Relaxed point defects in MgZn5O6 (Pmn21)

Each is one defect in a periodic cell, named by the atoms that it adds and removes. Nearby atoms may have rearranged, and its site needn't be the most stable one. Unless it was free, the lattice is the bulk crystal's, which may come from another functional.

One Mg vacancy (Mg7O48Zn40, charge -2), relaxed in r2SCAN:
95
Lattice="0 11.0247 0 -9.749 5.5123 0 0 5.5123 11.0222" pbc="T T T"
O -9.745 7.939 0.804
O -3.258 3.126 1.023
Zn -6.501 5.116 1.034
Zn -3.196 5.158 0.989
O -6.483 8.638 1.022
O -3.238 8.634 1.014
Zn -3.243 10.629 1.034
Zn -6.551 10.67 0.988
O -6.508 14.145 1.014
Mg -9.746 16.372 0.974
O -9.747 14.325 1.054
O -4.868 5.877 1.743
O -1.674 5.947 1.737
Zn -1.558 7.875 1.735
O -4.877 11.389 1.741
O -8.072 11.458 1.737
Zn -8.19 13.387 1.737
Zn -4.893 13.396 1.748
Zn -1.636 2.349 1.763
Zn -8.105 7.864 1.762
Zn -4.851 7.884 1.751
O -8.077 5.818 1.863
O -1.665 11.329 1.864
Mg -4.845 5.907 3.714
Zn -1.584 5.862 3.653
Zn -8.164 11.375 3.653
Mg -4.903 11.419 3.712
O -8.125 7.905 3.781
O -4.875 7.884 3.778
O -1.601 7.92 3.791
Zn -1.609 11.38 3.85
O -8.147 13.432 3.792
O -4.875 13.396 3.777
O -1.624 13.417 3.782
Zn -8.138 16.892 3.848
Zn 0.001 3.153 4.519
O -3.238 5.155 4.493
O 0.001 5.157 4.533
Zn -6.496 8.665 4.514
Zn -3.232 8.654 4.495
O -6.51 10.667 4.493
O -3.307 10.66 4.497
Zn -6.514 14.166 4.496
Zn -3.252 14.178 4.513
O -6.441 16.171 4.497
Zn 0.001 8.693 4.559
O -9.748 16.214 4.695
Zn -3.226 5.171 6.484
O -6.496 8.668 6.534
O -3.259 8.654 6.519
Mg -9.745 10.662 6.49
Zn -6.513 10.682 6.484
Zn -3.285 10.674 6.489
O -6.483 14.167 6.52
O -3.249 14.182 6.533
Zn -6.455 16.186 6.489
O -9.747 19.715 6.547
O -9.746 14.129 6.561
Mg -9.747 16.1 6.784
O -1.694 11.462 7.197
O -8.048 16.972 7.196
O -1.608 5.881 7.255
Zn -4.878 7.912 7.277
Zn -1.637 7.892 7.283
O -8.131 11.393 7.253
O -4.902 11.409 7.283
Zn -8.106 13.404 7.283
Zn -4.865 13.423 7.278
Zn -1.616 13.422 7.278
O -4.838 16.922 7.282
Zn -8.13 18.931 7.277
O -9.748 15.932 9.233
Zn -1.627 5.893 9.266
O -4.891 7.887 9.292
O -1.67 7.877 9.266
Zn -8.119 11.406 9.265
Mg -4.894 11.422 9.26
Zn -1.646 11.373 9.258
O -8.079 13.388 9.265
O -4.857 13.399 9.293
O -1.601 13.39 9.304
Zn -8.1 16.883 9.258
Mg -4.853 16.935 9.259
O -8.146 18.9 9.303
Zn -3.252 8.653 10.034
O -6.496 10.649 10.026
O -9.748 10.667 10.007
O -3.282 10.653 9.994
Zn -6.496 14.164 10.033
Zn -3.226 14.155 10.041
O -6.465 16.164 9.993
O -3.252 16.162 10.026
Zn -6.522 19.667 10.041
Zn 0 8.685 10.064
Zn -9.747 19.684 10.097

One Mg vacancy (Mg7O48Zn40, charge -1, atomic moments summing to 0.9 μB), relaxed in r2SCAN:
95
Lattice="0 11.0247 0 -9.749 5.5123 0 0 5.5123 11.0222" pbc="T T T"
O -0.001 2.433 0.803
O -3.254 3.138 1.026
Zn -6.493 5.118 1.021
Zn -3.199 5.153 0.986
O -6.495 8.646 1.026
O -3.238 8.627 1.019
Zn -3.253 10.634 1.02
Zn -6.553 10.664 0.985
O -6.514 14.14 1.016
Mg -9.748 16.377 0.966
O -0.002 8.805 1.056
O -4.852 5.879 1.738
Zn -4.866 7.89 1.749
O -4.897 11.389 1.735
Zn -4.887 13.404 1.749
Zn -1.64 2.336 1.765
O -1.698 5.985 1.778
Zn -8.112 7.851 1.763
Zn -1.564 7.923 1.76
O -8.062 11.48 1.767
Zn -8.185 13.419 1.751
O -8.071 5.813 1.852
O -1.675 11.32 1.854
Mg -4.849 5.906 3.718
Zn -1.584 5.882 3.712
Zn -8.151 11.391 3.698
Mg -4.899 11.419 3.715
O -8.124 7.906 3.773
O -4.873 7.884 3.768
O -1.597 7.921 3.79
Zn -1.61 11.381 3.844
O -8.144 13.431 3.787
O -4.874 13.397 3.768
O -1.622 13.419 3.776
Zn -8.137 16.892 3.843
O -3.233 5.154 4.484
Zn -9.746 8.654 4.524
Zn -6.496 8.657 4.517
Zn -3.24 8.654 4.501
O -9.744 10.672 4.531
O -6.51 10.663 4.486
O -3.304 10.653 4.488
Zn -6.507 14.166 4.503
Zn -3.252 14.17 4.516
O -6.445 16.168 4.491
Zn -9.739 14.213 4.568
O -9.748 16.213 4.682
Zn -3.233 5.165 6.488
O -3.254 8.65 6.515
O -6.492 8.664 6.53
Mg -9.743 10.656 6.499
Zn -6.505 10.676 6.488
Zn -3.278 10.672 6.483
O -6.484 14.164 6.52
O -3.25 14.18 6.529
Zn -6.461 16.183 6.487
O -9.744 19.711 6.542
O -9.745 14.128 6.56
Mg -9.747 16.101 6.77
O -1.611 5.878 7.248
O -8.125 11.39 7.249
O -1.69 11.462 7.193
O -8.052 16.97 7.195
Zn -4.874 7.909 7.277
Zn -1.635 7.887 7.281
O -4.894 11.407 7.278
Zn -8.104 13.399 7.28
Zn -4.865 13.421 7.279
Zn -1.615 13.422 7.275
O -4.844 16.92 7.277
Zn -8.127 18.929 7.274
Zn -1.645 11.373 9.242
Zn -8.106 16.882 9.246
Zn -1.63 5.886 9.259
O -4.889 7.886 9.294
O -1.672 7.869 9.265
O -0.002 10.418 9.263
Zn -8.113 11.401 9.258
Mg -4.887 11.418 9.254
O -8.077 13.384 9.265
O -4.86 13.398 9.297
O -1.602 13.389 9.307
Mg -4.86 16.931 9.255
O -8.147 18.897 9.306
Zn -3.251 8.652 10.028
Zn 0 8.662 10.045
O -6.49 10.646 10.026
O -9.746 10.667 10.005
O -3.273 10.657 10.009
Zn -6.498 14.164 10.03
Zn -3.229 14.155 10.033
O -6.475 16.168 10.007
O -3.256 16.158 10.025
Zn -6.519 19.667 10.032
Zn -9.747 19.691 10.083

One Zn vacancy (Mg8O48Zn39, charge -1, atomic moments summing to 0.9 μB), relaxed in r2SCAN:
95
Lattice="0 11.0247 0 -9.749 5.5123 0 0 5.5123 11.0222" pbc="T T T"
O -3.234 3.132 1.009
O -0.002 3.122 0.988
Zn -3.253 5.15 0.987
Mg -0.001 5.107 0.983
Zn -6.513 5.158 0.989
O -6.518 8.641 1.011
O 0 8.622 0.954
O -3.271 8.651 1.018
Mg -0.001 10.596 0.962
Zn -6.495 10.662 0.987
Zn -3.235 10.671 0.989
O -6.48 14.167 1.018
O -8.151 5.865 1.724
O -1.62 5.872 1.725
Zn -1.62 7.88 1.718
O -8.128 11.383 1.724
O -1.597 11.374 1.721
Zn -8.13 13.39 1.716
Zn -1.603 2.382 1.794
O -4.88 5.89 1.755
Zn -8.153 7.896 1.788
Zn -4.891 7.912 1.769
O -4.869 11.402 1.755
Zn -4.859 13.424 1.768
Mg -4.884 5.924 3.736
Zn -1.622 5.875 3.747
O -8.017 7.819 3.713
O -1.664 7.93 3.715
Zn -8.124 11.39 3.747
Mg -4.863 11.437 3.736
O -1.739 13.334 3.716
O -8.088 13.445 3.713
O -4.892 7.904 3.778
Zn -1.604 11.4 3.762
O -4.86 13.418 3.779
Zn -8.151 16.907 3.762
O -3.279 5.157 4.491
Zn -0.001 8.546 4.506
Zn -6.541 8.664 4.526
Zn -3.257 8.669 4.5
O -0.002 10.59 4.486
O -6.47 10.666 4.49
O -3.262 10.663 4.498
Zn -6.495 14.183 4.498
Zn -3.209 14.181 4.528
O -6.49 16.179 4.495
O -9.748 11.013 4.594
Mg 0.001 5.075 6.45
Zn -3.239 5.153 6.499
O -6.485 8.645 6.533
O -3.244 8.648 6.517
O 0.001 8.657 6.522
Mg 0 10.631 6.463
Zn -6.509 10.664 6.497
Zn -3.249 10.666 6.499
O -6.504 14.161 6.516
O -3.262 14.16 6.537
Zn -6.498 16.177 6.498
O -9.747 19.769 6.92
O -1.619 5.881 7.249
Zn -1.616 7.863 7.239
O -8.126 11.394 7.249
O -1.613 11.382 7.243
Zn -8.133 13.375 7.239
O -8.134 16.892 7.241
Zn -4.862 7.907 7.276
O -4.876 11.401 7.266
Zn -4.886 13.419 7.276
Zn -1.622 13.398 7.268
O -4.872 16.912 7.266
Zn -8.124 18.908 7.268
Zn -1.623 5.848 9.236
Zn -8.128 11.361 9.235
Mg -4.877 11.414 9.242
Mg -4.875 16.927 9.242
O -4.866 7.877 9.291
O -1.63 7.875 9.262
Zn -1.625 11.363 9.252
O -8.128 13.389 9.263
O -4.889 13.39 9.292
O -1.669 13.352 9.325
Zn -8.126 16.874 9.251
O -8.084 18.864 9.324
Zn -0.001 14.141 9.917
O 0 5.129 10.014
Zn -3.237 8.638 10.027
Zn -0.006 8.616 10.007
O -3.272 10.64 10
O -0.001 10.63 10.021
O -6.486 10.653 10.003
Zn -6.519 14.149 10.028
Zn -3.263 14.16 10.033
O -6.48 16.15 10
O -3.267 16.164 10.002
Zn -6.49 19.672 10.033

One interstitial O atom (Mg8O49Zn40, charge -2), loosely relaxed in r2SCAN:
97
Lattice="0 11.0247 0 -9.749 5.5123 0 0 5.5123 11.0222" pbc="T T T"
Mg -9.659 16.257 0.776
O -3.22 3.117 1.018
Zn -6.496 5.138 0.989
Zn -3.224 5.135 0.993
Mg -0.002 5.262 1.026
O -6.533 8.633 1.023
O -3.277 8.673 1.013
O -0.011 8.684 0.959
Zn -6.54 10.645 1.033
Zn -3.229 10.684 0.99
O -6.449 14.125 0.961
O -0.041 3.425 1.44
Zn -8.222 7.697 1.634
O -4.855 5.891 1.747
O -1.655 5.981 1.743
Zn -4.902 7.91 1.744
Zn -1.624 7.972 1.744
O -1.581 11.381 1.721
Zn -4.852 13.382 1.723
Zn -1.566 2.369 1.771
O -4.871 11.37 1.772
O -8.111 11.517 1.751
Zn -8.119 13.54 1.761
O -8.077 16.518 1.977
Mg -4.866 5.929 3.722
Zn -1.616 5.893 3.744
O -8.118 7.845 3.735
Zn -8.132 11.429 3.74
Mg -4.886 11.424 3.741
Zn -1.619 11.373 3.719
O -4.864 13.4 3.746
O -4.88 7.905 3.773
O -1.642 7.918 3.756
O -8.121 13.448 3.773
O -1.645 13.372 3.824
Zn -8.114 16.869 3.851
Zn -9.731 8.666 4.434
O -3.26 5.149 4.487
Zn -6.539 8.659 4.477
Zn -3.258 8.661 4.52
Zn -0.017 8.676 4.471
O -6.502 10.67 4.512
O -3.272 10.663 4.496
Zn -6.476 14.21 4.46
Zn -3.251 14.163 4.522
O -9.743 10.685 4.556
O -0.035 10.674 4.574
O -6.425 16.198 4.563
O -6.431 14.127 6.445
Zn -3.253 5.149 6.499
O -6.52 8.631 6.508
O -3.261 8.641 6.526
O -0.029 8.623 6.46
Mg -0.01 10.585 6.523
Zn -6.54 10.652 6.538
Zn -3.253 10.657 6.5
O -3.235 14.153 6.538
Zn -6.481 16.128 6.549
O -9.737 19.638 6.507
Mg -9.737 10.597 6.574
Zn -8.106 13.405 7.141
O -1.633 5.898 7.207
O -8.134 16.849 7.25
Zn -4.891 7.907 7.271
Zn -1.617 7.889 7.28
O -8.133 11.42 7.298
O -4.879 11.375 7.273
O -1.617 11.352 7.264
Zn -4.862 13.399 7.29
Zn -1.607 13.366 7.275
O -4.867 16.909 7.294
Zn -8.13 18.854 7.28
O -8.047 13.813 9.005
Zn -1.614 5.883 9.245
O -4.885 7.917 9.274
O -1.618 7.901 9.276
Zn -1.633 11.299 9.27
Mg -4.903 11.409 9.257
O -1.686 13.299 9.278
O -4.862 13.386 9.294
Zn -8.121 16.738 9.257
Mg -4.871 16.968 9.27
O -8.104 18.781 9.275
Zn -8.211 11.612 9.389
O -0.07 15.895 9.694
Zn -3.239 8.634 10.028
O -3.296 10.633 10.01
O -6.528 10.675 10.001
Zn -0.01 14.002 9.978
Zn -6.496 14.177 10.032
Zn -3.239 14.18 10.024
O -3.267 16.185 10.005
Zn -6.552 19.701 9.981
O -0.021 10.612 10.083
O -6.441 16.205 10.062
Zn -9.673 14.051 10.208
O -8.992 12.418 11.02

One interstitial O atom (Mg8O49Zn40, charge -1, atomic moments summing to 0.9 μB), loosely relaxed in r2SCAN:
97
Lattice="0 11.0247 0 -9.749 5.5123 0 0 5.5123 11.0222" pbc="T T T"
Mg -9.685 16.241 0.846
O -3.237 3.129 1.014
Zn -6.492 5.144 0.995
Zn -3.233 5.149 0.992
O -6.556 8.608 1.012
O -3.271 8.659 1.013
O -0.004 8.695 0.971
Zn -6.528 10.628 1.026
Mg -9.738 10.723 1.014
Zn -3.232 10.67 0.996
O -6.475 14.146 0.973
O -0.023 3.329 1.353
O -1.629 5.946 1.735
Zn -8.215 7.687 1.675
Zn -4.906 7.911 1.743
Zn -1.621 7.945 1.743
O -1.591 11.385 1.736
O -8.114 11.477 1.745
Zn -4.869 13.386 1.72
Zn -1.618 2.369 1.781
O -4.859 5.892 1.753
O -4.876 11.37 1.764
Zn -8.125 13.485 1.754
O -8.072 5.638 1.965
Mg -4.864 5.932 3.729
Zn -1.621 5.892 3.744
O -8.117 7.873 3.737
Zn -8.126 11.42 3.743
Mg -4.881 11.425 3.74
Zn -1.616 11.38 3.74
O -4.864 13.403 3.738
O -4.879 7.908 3.765
O -1.641 7.912 3.751
O -8.122 13.442 3.766
O -1.639 13.385 3.812
Zn -8.107 16.895 3.887
O -3.258 5.152 4.492
Zn -9.732 8.661 4.457
Zn -6.523 8.668 4.484
Zn -3.257 8.662 4.517
Zn -0.018 8.67 4.473
O -9.744 10.68 4.539
O -6.498 10.676 4.513
O -3.267 10.665 4.498
Zn -6.476 14.204 4.461
Zn -3.254 14.168 4.518
O -0.023 10.672 4.571
O -6.43 16.196 4.56
Zn -3.253 5.149 6.502
O -6.518 8.626 6.51
O -3.256 8.64 6.526
O -0.024 8.619 6.47
Mg -9.741 10.601 6.538
Zn -6.53 10.645 6.533
Mg -0.013 10.586 6.527
Zn -3.253 10.656 6.502
O -6.435 14.13 6.452
O -3.235 14.155 6.534
O -9.741 19.645 6.51
Zn -6.476 16.133 6.55
Zn -8.1 13.388 7.114
O -1.623 5.887 7.222
Zn -4.887 7.906 7.273
Zn -1.621 7.884 7.276
O -8.138 11.396 7.293
O -4.88 11.373 7.278
O -1.618 11.362 7.27
Zn -4.857 13.393 7.282
Zn -1.612 13.37 7.269
O -8.134 16.853 7.253
O -4.864 16.91 7.3
Zn -8.131 18.859 7.268
O -8.045 13.667 9.024
Zn -1.636 5.879 9.236
O -4.888 7.916 9.283
O -1.623 7.895 9.28
Zn -1.629 11.33 9.273
Mg -4.902 11.411 9.259
Zn -8.196 11.608 9.348
O -1.651 13.342 9.285
O -4.862 13.388 9.29
Zn -8.116 16.791 9.256
Mg -4.873 16.963 9.275
O -8.105 18.819 9.273
O -0.04 4.955 9.782
Zn -3.244 8.647 10.026
Zn -6.539 8.692 9.986
O -3.286 10.646 10.01
O -6.543 10.696 10.01
Zn -6.492 14.173 10.023
Zn -3.243 14.17 10.026
O -6.457 16.186 10.049
O -3.263 16.177 10.009
Zn -9.737 19.554 9.992
O -0.007 10.603 10.064
Zn -9.698 14.071 10.128
O -9.03 12.414 11.018

One interstitial Mg atom (Mg9O48Zn40, charge +2), relaxed in r2SCAN:
97
Lattice="0 11.0247 0 -9.749 5.5123 0 0 5.5123 11.0222" pbc="T T T"
Mg -7.311 6.893 0.005
Mg -0.05 5.134 0.938
O -6.596 8.524 0.908
O -3.266 3.138 1.023
O -0.008 3.145 0.999
Zn -3.258 5.161 0.993
O -3.282 8.639 1.01
Zn -6.497 10.624 0.95
Zn -3.228 10.652 0.987
O -6.518 14.001 1.03
Mg -9.739 16.13 1.019
O -9.747 14.155 1.053
Zn -6.432 4.834 1.373
O -8.054 5.97 1.623
O -1.633 5.895 1.726
O -8.145 11.275 1.734
O -1.603 11.393 1.735
Zn -1.643 2.369 1.759
O -4.901 5.882 1.774
Zn -4.902 7.925 1.766
Zn -1.66 7.893 1.77
O -4.886 11.321 1.751
Zn -8.183 13.278 1.778
Zn -4.83 13.321 1.771
Zn -8.222 8.26 2.047
Zn -1.639 5.866 3.728
Mg -4.864 11.387 3.732
Zn -1.625 11.364 3.748
Zn -8.115 16.919 3.73
Mg -4.85 5.921 3.769
O -4.871 7.893 3.761
O -1.614 7.879 3.775
Zn -8.125 11.343 3.754
O -8.114 13.354 3.775
O -4.881 13.367 3.779
O -1.639 13.377 3.766
O -8.128 7.888 3.896
O -3.256 5.133 4.504
O -0.018 5.105 4.471
Zn -3.229 8.648 4.519
O -6.48 10.625 4.463
O -3.254 10.645 4.498
Zn -9.732 14.123 4.521
Zn -6.501 14.13 4.54
Zn -3.258 14.157 4.517
O -9.719 16.144 4.472
O -6.489 16.143 4.451
Zn -0.076 3.098 4.588
Zn -6.449 8.635 4.583
Mg -0.048 5.142 6.428
Zn -6.449 10.683 6.439
Zn -3.251 5.161 6.509
O -3.23 8.66 6.526
Zn -3.224 10.67 6.498
O -3.243 14.17 6.529
Mg -9.732 16.152 6.469
Zn -6.497 16.209 6.485
O -6.485 8.682 6.565
O -9.722 14.17 6.554
O -6.51 14.183 6.579
O -0.019 14.201 6.57
O -8.136 11.384 7.152
O -1.593 11.398 7.242
Zn -4.852 13.395 7.231
O -8.13 16.947 7.234
Zn -8.127 18.945 7.24
O -1.613 5.895 7.262
Zn -4.85 7.939 7.276
Zn -1.619 7.895 7.271
O -4.867 11.395 7.277
Zn -8.126 13.376 7.296
Zn -1.633 13.397 7.285
O -4.876 16.946 7.267
Zn -8.195 11.001 9
Mg -4.884 11.4 9.246
Zn -1.641 11.368 9.239
Zn -8.167 17.016 9.226
Mg -4.832 17.036 9.242
Zn -1.627 5.874 9.263
O -1.601 7.89 9.292
O -4.873 7.98 9.295
O -4.902 13.391 9.285
O -1.645 13.385 9.297
O -8.134 19.033 9.271
O -8.036 13.315 9.397
Zn -6.428 14.464 9.645
Zn -3.21 8.673 10.034
O -3.273 10.669 10.017
Zn -9.728 14.165 9.981
Zn -3.259 14.165 10.026
O -9.73 16.166 9.987
O -3.272 16.175 10.002
O -6.492 16.319 9.978
O -9.738 10.654 10.054
O -6.563 10.782 10.126
Zn -0.051 14.119 10.077
Zn -6.496 19.706 10.061

One interstitial Zn atom (Mg8O48Zn41, charge +2), relaxed in r2SCAN:
97
Lattice="0 11.0247 0 -9.749 5.5123 0 0 5.5123 11.0222" pbc="T T T"
Zn -7.314 6.893 0.009
Mg -0.045 5.145 0.945
O -6.575 8.53 0.922
Zn -6.501 10.66 0.95
O -3.27 3.136 1.019
O -0.027 3.161 1.015
Zn -3.252 5.155 0.991
O -3.273 8.642 1.009
Mg -0.002 10.616 0.998
Zn -3.231 10.654 0.988
O -6.517 14.024 1.031
O -9.743 14.155 1.045
Zn -6.422 4.871 1.331
O -8.075 5.962 1.629
O -1.632 5.899 1.73
O -8.143 11.297 1.735
O -1.604 11.395 1.734
Zn -1.653 2.37 1.767
O -4.883 5.878 1.788
Zn -4.88 7.911 1.768
Zn -1.652 7.895 1.771
O -4.885 11.327 1.754
Zn -8.177 13.301 1.788
Zn -4.835 13.329 1.771
Zn -8.231 8.217 2.017
Zn -1.631 5.872 3.733
Mg -4.862 11.389 3.735
Zn -1.622 11.364 3.747
Mg -4.843 5.921 3.777
O -4.868 7.893 3.763
O -1.613 7.885 3.776
Zn -8.121 11.347 3.755
O -8.111 13.359 3.782
O -4.875 13.369 3.776
O -1.634 13.377 3.77
Zn -8.109 16.923 3.76
O -8.125 7.887 3.881
O -3.247 5.134 4.505
O -0.01 5.109 4.476
Zn -3.229 8.649 4.52
O -6.479 10.632 4.472
O -3.251 10.646 4.497
Zn -9.732 14.127 4.52
Zn -6.494 14.135 4.529
Zn -3.254 14.159 4.517
O -9.719 16.147 4.476
O -6.482 16.147 4.457
Zn -0.066 3.103 4.583
Zn -6.451 8.642 4.571
Mg -0.043 5.136 6.434
Zn -3.246 5.157 6.507
O -3.232 8.658 6.527
Zn -6.458 10.676 6.452
Zn -3.23 10.669 6.498
O -3.239 14.168 6.526
Mg -9.736 16.151 6.472
Zn -6.494 16.201 6.491
O -6.486 8.674 6.557
O -9.727 14.172 6.552
O -6.509 14.178 6.567
O -0.013 14.195 6.566
O -8.138 11.39 7.165
O -1.597 11.395 7.243
Zn -4.852 13.396 7.221
O -8.129 16.941 7.228
Zn -8.124 18.941 7.244
O -1.61 5.896 7.259
Zn -4.852 7.931 7.271
Zn -1.62 7.895 7.272
O -4.87 11.394 7.275
Zn -8.128 13.377 7.265
Zn -1.629 13.394 7.283
O -4.872 16.938 7.264
Zn -8.219 11.056 9.028
Mg -4.878 11.414 9.245
Zn -1.642 11.363 9.24
Zn -8.166 16.994 9.218
Mg -4.838 17.019 9.237
Zn -1.644 5.879 9.256
O -1.612 7.891 9.292
O -4.879 7.964 9.291
O -4.886 13.399 9.266
O -1.645 13.378 9.294
O -8.128 19.011 9.272
O -8.061 13.325 9.394
Zn -6.419 14.429 9.696
O -0.016 5.122 10.038
Zn -3.226 8.67 10.03
Zn -0.002 8.652 10.009
O -3.276 10.666 10.015
Zn -3.253 14.167 10.024
O -9.732 16.165 9.993
O -3.278 16.174 10.005
O -6.495 16.299 9.981
O -6.555 10.776 10.109
Zn -0.046 14.106 10.066
Zn -6.498 19.677 10.065

O in place of one Mg atom (Mg7O49Zn40, charge -2), loosely relaxed in r2SCAN:
96
Lattice="0 11.0247 0 -9.749 5.5123 0 0 5.5123 11.0222" pbc="T T T"
O -1.192 6.367 0.824
O -9.737 7.85 0.772
Mg -9.716 16.529 0.937
O -3.298 2.994 0.98
Zn -3.38 4.993 1.005
Zn -6.518 5.113 1.028
O -6.487 8.64 1.018
O -3.251 8.666 1.033
Zn -6.553 10.664 0.991
Zn -3.243 10.677 1.017
O -6.493 14.149 1.01
O -9.649 14.477 1.049
Zn -1.504 8.115 1.703
Zn -8.195 13.39 1.722
Zn -1.629 2.374 1.76
O -1.636 5.299 1.795
O -4.88 5.889 1.773
Zn -8.101 7.883 1.774
Zn -4.861 7.907 1.764
O -4.885 11.345 1.77
O -8.047 11.47 1.764
Zn -4.927 13.33 1.762
O -8.044 5.859 1.88
O -1.66 11.329 1.863
Mg -4.865 5.909 3.741
Zn -1.563 5.869 3.701
O -1.594 7.869 3.682
Zn -8.142 11.382 3.677
Mg -4.894 11.397 3.734
O -8.14 7.914 3.788
O -4.874 7.882 3.783
Zn -1.604 11.392 3.849
O -8.158 13.433 3.791
O -4.876 13.38 3.788
O -1.624 13.431 3.77
Zn -8.158 16.888 3.857
O -3.232 5.156 4.473
Zn -3.213 8.644 4.469
Zn -6.504 8.66 4.516
Zn -0.006 8.707 4.547
O -3.29 10.631 4.486
O -6.502 10.656 4.508
Zn -6.521 14.157 4.497
Zn -3.253 14.163 4.523
O -6.457 16.162 4.504
Zn -0.013 3.144 4.556
O -9.729 10.671 4.558
O -0.011 10.689 4.699
Zn -3.222 5.15 6.482
O -3.25 8.619 6.479
O -6.499 8.654 6.529
Mg -9.741 10.646 6.518
Zn -6.5 10.669 6.495
Zn -3.252 10.656 6.502
O -9.748 14.113 6.544
O -6.47 14.146 6.52
O -3.234 14.176 6.535
Zn -6.477 16.162 6.496
O -0.009 14.192 6.574
Mg -0.032 10.569 6.882
O -1.613 5.879 7.247
Zn -4.874 7.891 7.243
O -1.702 11.456 7.186
O -8.056 16.956 7.21
Zn -1.636 7.886 7.28
O -8.119 11.387 7.253
O -4.888 11.391 7.281
Zn -8.102 13.395 7.268
Zn -4.847 13.405 7.277
Zn -1.62 13.355 7.333
O -4.843 16.902 7.262
Zn -8.132 18.916 7.278
O -9.744 15.925 9.225
Mg -4.852 16.936 9.24
Zn -1.627 5.892 9.255
O -4.886 7.887 9.255
O -1.65 7.872 9.255
Zn -8.074 11.419 9.256
Mg -4.842 11.415 9.253
O -8.049 13.399 9.25
O -4.833 13.395 9.298
O -1.566 13.433 9.35
Zn -8.091 16.882 9.268
O -8.131 18.904 9.308
Zn -1.501 11.466 9.792
Zn -3.24 8.641 9.986
O -3.273 10.632 10.049
O -9.724 10.721 9.976
O -6.461 10.656 10.025
Zn -9.724 14.172 10.039
Zn -6.474 14.167 10.032
Zn -3.215 14.169 10.05
O -6.45 16.168 10
O -3.252 16.175 10.019
Zn -6.499 19.669 10.035
Zn -9.701 19.756 10.1

O in place of one Mg atom (Mg7O49Zn40, charge -1, atomic moments summing to 0.9 μB), relaxed in r2SCAN:
96
Lattice="0 11.0247 0 -9.749 5.5123 0 0 5.5123 11.0222" pbc="T T T"
O -9.735 7.825 0.782
Zn -3.398 4.972 0.933
Mg -9.7 16.533 0.924
O -3.268 3.012 0.978
Zn -6.493 5.115 1.039
O -6.478 8.65 1.023
O -3.211 8.619 1.027
Zn -6.596 10.676 0.99
Zn -3.261 10.658 0.994
O -6.475 14.151 1.012
O -9.644 14.465 1.043
O -1.105 6.336 1.057
O -8.12 11.481 1.736
Zn -8.162 13.425 1.743
Zn -1.631 2.307 1.755
O -4.834 5.886 1.769
Zn -8.085 7.873 1.767
Zn -4.853 7.913 1.761
Zn -1.492 8.286 1.823
O -4.899 11.339 1.757
Zn -4.908 13.331 1.753
O -1.687 5.429 1.886
O -8.027 5.847 1.878
O -1.664 11.276 1.86
Mg -4.873 5.914 3.741
O -1.602 7.911 3.748
Zn -8.141 11.393 3.667
Mg -4.893 11.393 3.729
O -8.134 7.912 3.778
O -4.875 7.886 3.775
Zn -1.605 11.384 3.847
O -8.14 13.436 3.79
O -4.869 13.374 3.772
O -1.623 13.424 3.758
Zn -1.6 5.941 3.895
Zn -8.144 16.892 3.852
Zn -0.004 3.15 4.521
O -3.257 5.153 4.49
Zn -6.507 8.665 4.513
Zn -3.254 8.657 4.517
O -3.286 10.645 4.503
O -6.509 10.662 4.494
Zn -6.499 14.155 4.507
Zn -3.253 14.158 4.512
O -6.457 16.159 4.503
O -9.731 10.681 4.555
Zn -9.715 14.224 4.574
O -0.007 10.699 4.703
Zn -3.249 5.145 6.505
O -3.248 8.634 6.517
O -6.493 8.661 6.524
Mg -9.721 10.638 6.523
Zn -6.499 10.674 6.488
Zn -3.265 10.662 6.501
O -6.471 14.155 6.522
O -3.243 14.169 6.521
Zn -6.48 16.171 6.496
O -9.745 19.697 6.538
O -9.738 14.118 6.553
Mg -0.003 10.578 6.818
O -1.612 5.867 7.227
O -1.694 11.451 7.232
O -8.057 16.964 7.207
Zn -4.883 7.901 7.266
Zn -1.624 7.877 7.278
O -8.11 11.391 7.259
O -4.886 11.4 7.283
Zn -8.091 13.397 7.282
Zn -4.855 13.413 7.282
Zn -1.614 13.406 7.276
O -4.854 16.912 7.276
Zn -8.123 18.918 7.274
Zn -1.624 5.873 9.245
O -4.892 7.876 9.275
O -1.648 7.853 9.25
Zn -8.074 11.399 9.261
Mg -4.87 11.419 9.255
Zn -1.61 11.393 9.31
O -8.048 13.38 9.264
O -4.835 13.395 9.302
O -1.571 13.406 9.31
O -9.741 15.902 9.257
Zn -8.109 16.882 9.268
Mg -4.866 16.924 9.253
O -8.135 18.901 9.305
Zn -3.241 8.607 9.972
O -6.461 10.648 10.041
O -3.263 10.628 10.008
O -9.729 10.696 9.97
Zn -9.724 14.147 10.04
Zn -6.481 14.172 10.032
Zn -3.203 14.153 10.031
O -6.471 16.168 10.007
O -3.252 16.155 10.011
Zn -6.509 19.665 10.035
Zn -9.717 19.729 10.091
